Relaxed structures: Fm-3m Pd(100) on Pm-3m MgAu(110)

6 cells of Pd(100) on 3 of MgAu(110), with [011] along [1-11]; the film is strained by +2.2% and −3.6% in the plane and +1.2% along its normal. The learned potential PET-MAD placed the film on the substrate, for up to three pairs of terminations. DFT then relaxed up to 6 Å on each side of the interface, with the rest of the substrate held and the rest of the film rigid, and the same atoms of each slab alone.

The interface (Au15Mg15Pd36), relaxed in r2SCAN+rVV10:
66
Lattice="3.2533 4.6009 0 -6.5066 4.6009 0 0 0 34.56" pbc="T T F"
Mg -0.001 0 6.762
Mg -3.254 4.601 6.762
Mg -0.001 4.601 6.762
Au -1.626 2.298 6.925
Au -4.88 6.899 6.925
Au -1.626 6.899 6.925
Mg -0.002 2.301 9.121
Au -4.883 4.6 9.117
Au -1.63 4.6 9.117
Au 1.623 4.6 9.117
Mg -3.255 6.902 9.121
Mg -0.002 6.902 9.121
Mg 0 0 11.413
Au -1.627 2.3 11.413
Au 1.627 2.3 11.413
Mg -3.253 4.601 11.413
Mg 0 4.601 11.413
Au -1.627 6.901 11.413
Mg 0 2.306 13.642
Mg -3.171 2.441 13.726
Au 1.627 4.607 13.696
Mg -3.336 6.773 13.726
Au -5.035 4.502 13.811
Au -1.472 4.712 13.81
Au -1.318 2.787 15.935
Au -5.19 6.429 15.936
Au -1.626 6.909 15.936
Mg -3.253 4.609 16.126
Mg 0.303 5.107 16.119
Mg -3.557 8.709 16.12
Pd -0.825 1.152 18.048
Pd 0.826 3.466 18.049
Pd -3.055 2.606 18.055
Pd -5.083 4.318 18.052
Pd -1.423 4.901 18.052
Pd -3.451 6.613 18.055
Pd 1.102 1.563 20.044
Pd -1.102 3.055 20.044
Pd 2.729 3.872 20.047
Pd 0.525 5.348 20.047
Pd -1.626 6.91 20.047
Pd -3.253 4.61 20.07
Pd -0.813 1.161 22.029
Pd -2.986 2.684 22.032
Pd 0.814 3.458 22.029
Pd -5.149 4.231 22.033
Pd -1.356 4.989 22.033
Pd -3.52 6.536 22.032
Pd 1.084 1.542 23.991
Pd -1.084 3.076 23.991
Pd 2.711 3.843 23.991
Pd -3.253 4.61 23.991
Pd 0.542 5.377 23.991
Pd -1.627 6.91 23.991
Pd -0.816 1.155 25.947
Pd -2.985 2.689 25.947
Pd 0.81 3.455 25.947
Pd -5.154 4.222 25.947
Pd -1.358 4.989 25.947
Pd -3.527 6.523 25.947
Pd 1.081 1.539 27.892
Pd -1.088 3.072 27.892
Pd 2.708 3.839 27.892
Pd -3.256 4.606 27.892
Pd 0.539 5.373 27.892
Pd -1.63 6.907 27.892

The strained slab of Fm-3m Pd(100) alone (Pd36), relaxed in r2SCAN+rVV10:
36
Lattice="3.2533 4.6009 0 -6.5066 4.6009 0 0 0 23.04" pbc="T T F"
Pd -0.813 1.161 6.648
Pd -2.981 2.696 6.647
Pd 0.814 3.462 6.648
Pd -5.15 4.23 6.648
Pd -1.355 4.995 6.648
Pd -3.524 6.53 6.647
Pd 1.085 1.546 8.59
Pd -1.086 3.077 8.59
Pd 2.711 3.846 8.589
Pd -3.254 4.612 8.587
Pd 0.54 5.378 8.589
Pd -1.628 6.913 8.588
Pd -0.816 1.16 10.542
Pd -2.985 2.693 10.542
Pd 0.811 3.462 10.542
Pd -5.152 4.229 10.542
Pd -1.36 4.993 10.542
Pd -3.526 6.529 10.542
Pd 1.08 1.543 12.493
Pd -1.088 3.076 12.493
Pd 2.707 3.843 12.493
Pd -3.257 4.61 12.493
Pd 0.538 5.377 12.493
Pd -1.63 6.91 12.493
Pd -0.82 1.155 14.448
Pd -2.989 2.689 14.448
Pd 0.807 3.456 14.448
Pd -5.158 4.223 14.448
Pd -1.362 4.989 14.448
Pd -3.531 6.523 14.448
Pd 1.077 1.539 16.393
Pd -1.092 3.073 16.393
Pd 2.704 3.84 16.393
Pd -3.26 4.606 16.393
Pd 0.535 5.373 16.393
Pd -1.634 6.907 16.393
